Relaxed structures from a DFT study of one Nb atom on free-standing monolayer 1H-WS2 with two S vacancies, one in each face and as close as they can be

They can include metastable forms and reference structures, such as a clean host or a free molecule. Learned potentials proposed many of the starting structures, and made any amorphous part.

A slab (NbS52W27, net moment 3 μB), relaxed in r2SCAN+rVV10:
80
Lattice="14.2655 8.2362 0 -14.2655 8.2362 0 0 0 17" pbc="T T F"
S 1.536 2.723 6.73
S -11.144 8.215 6.719
S -1.591 13.779 6.73
S 1.578 13.778 6.719
S -4.744 2.738 6.774
S -1.547 2.687 6.755
S 4.742 2.74 6.762
S -9.503 5.486 6.754
S -6.336 5.489 6.775
S -3.164 5.47 6.776
S -0.008 5.488 6.77
S 3.159 5.481 6.769
S 6.333 5.492 6.776
S 9.508 5.498 6.77
S -7.948 8.242 6.771
S -4.76 8.235 6.78
S -1.591 8.24 6.776
S 1.582 8.241 6.774
S 4.753 8.24 6.78
S 7.945 8.24 6.776
S 11.164 8.231 6.755
S -6.347 10.98 6.774
S -3.168 10.994 6.769
S -0.003 10.995 6.762
S 3.152 10.997 6.771
S 6.343 10.978 6.775
W -1.47 0.848 8.322
W -3.152 3.628 8.333
W -0.009 3.633 8.313
W 3.149 3.635 8.317
W -6.335 3.657 8.337
W 6.328 3.657 8.334
W -11.11 6.414 8.297
W -7.935 6.408 8.329
W -4.75 6.398 8.339
W -1.587 6.401 8.335
W 1.578 6.401 8.332
W 4.744 6.401 8.337
W 7.928 6.409 8.335
W 11.114 6.426 8.313
W -12.776 9.086 8.254
W -9.557 9.15 8.319
W 6.349 9.15 8.339
W -6.355 9.15 8.338
W -3.172 9.162 8.337
W -0.004 9.162 8.334
W 3.163 9.164 8.338
W 9.546 9.15 8.333
W -4.755 11.903 8.332
W -1.574 11.927 8.317
W 1.562 11.937 8.319
W 4.748 11.903 8.329
W 0.008 14.756 8.254
S 1.533 2.644 9.862
S -4.741 2.736 9.894
S -1.537 2.651 9.897
S 4.73 2.735 9.883
S -9.529 5.501 9.88
S -6.345 5.491 9.896
S -3.161 5.467 9.897
S -0.003 5.471 9.885
S 3.154 5.465 9.89
S 6.335 5.489 9.896
S 9.525 5.502 9.885
S -11.234 8.225 9.881
S -7.964 8.24 9.889
S -4.76 8.237 9.896
S -1.588 8.24 9.896
S 1.579 8.239 9.896
S 4.751 8.239 9.896
S 7.95 8.239 9.897
S 11.2 8.241 9.897
S -6.347 10.984 9.896
S -3.157 11.007 9.89
S -0.004 11.007 9.883
S 3.147 11.012 9.889
S 6.337 10.984 9.896
S -1.524 13.821 9.862
S 1.525 13.852 9.881
Nb -14.11 8.145 10.281

A slab (NbS52W27, net moment 3 μB), relaxed in r2SCAN+rVV10:
80
Lattice="14.2655 8.2362 0 -14.2655 8.2362 0 0 0 17" pbc="T T F"
S -1.545 2.738 6.718
S 1.543 2.739 6.718
S -11.139 8.228 6.731
S 11.137 8.227 6.731
S -4.746 2.76 6.762
S 4.743 2.76 6.763
S -9.518 5.509 6.771
S -6.338 5.509 6.775
S -3.167 5.492 6.771
S -0.001 5.524 6.753
S 3.164 5.492 6.771
S 6.336 5.509 6.775
S 9.516 5.509 6.771
S -7.94 8.255 6.77
S -4.754 8.256 6.78
S -1.588 8.264 6.775
S 1.585 8.264 6.775
S 4.752 8.256 6.78
S 7.937 8.255 6.769
S -6.343 10.998 6.776
S -3.158 11.021 6.776
S -0.001 11.018 6.774
S 3.155 11.021 6.776
S 6.34 10.998 6.776
S -1.554 13.813 6.757
S 1.552 13.813 6.757
W -1.483 0.889 8.253
W 1.481 0.89 8.252
W -3.147 3.644 8.319
W 3.144 3.644 8.319
W -6.333 3.675 8.334
W -0.001 3.668 8.296
W 6.331 3.675 8.334
W -11.125 6.435 8.314
W -7.933 6.426 8.332
W -4.749 6.417 8.337
W -1.584 6.42 8.329
W 1.581 6.42 8.329
W 4.746 6.417 8.338
W 7.931 6.426 8.332
W 11.123 6.435 8.315
W -9.544 9.169 8.317
W -6.351 9.167 8.337
W -3.168 9.183 8.339
W -0.001 9.181 8.337
W 3.166 9.183 8.339
W 6.348 9.167 8.337
W 9.542 9.169 8.317
W -4.751 11.921 8.336
W 4.749 11.921 8.336
W -1.568 11.952 8.333
W 1.566 11.951 8.333
W -0.001 14.799 8.326
S -1.507 2.655 9.881
S 1.504 2.655 9.882
S -4.735 2.753 9.884
S 4.733 2.753 9.884
S -9.529 5.521 9.886
S -6.341 5.508 9.896
S -3.156 5.479 9.889
S -0.001 5.494 9.879
S 3.154 5.479 9.889
S 6.338 5.508 9.896
S 9.527 5.521 9.886
S -11.211 8.265 9.863
S -7.956 8.258 9.89
S -4.756 8.255 9.896
S -1.585 8.255 9.896
S 1.583 8.255 9.896
S 4.753 8.255 9.896
S 7.954 8.258 9.89
S 11.208 8.265 9.863
S -6.345 11.001 9.897
S -3.156 11.025 9.897
S -0.001 11.021 9.894
S 3.153 11.024 9.897
S 6.342 11.001 9.897
S -1.53 13.837 9.899
S 1.527 13.836 9.898
Nb 0.001 0.216 10.282
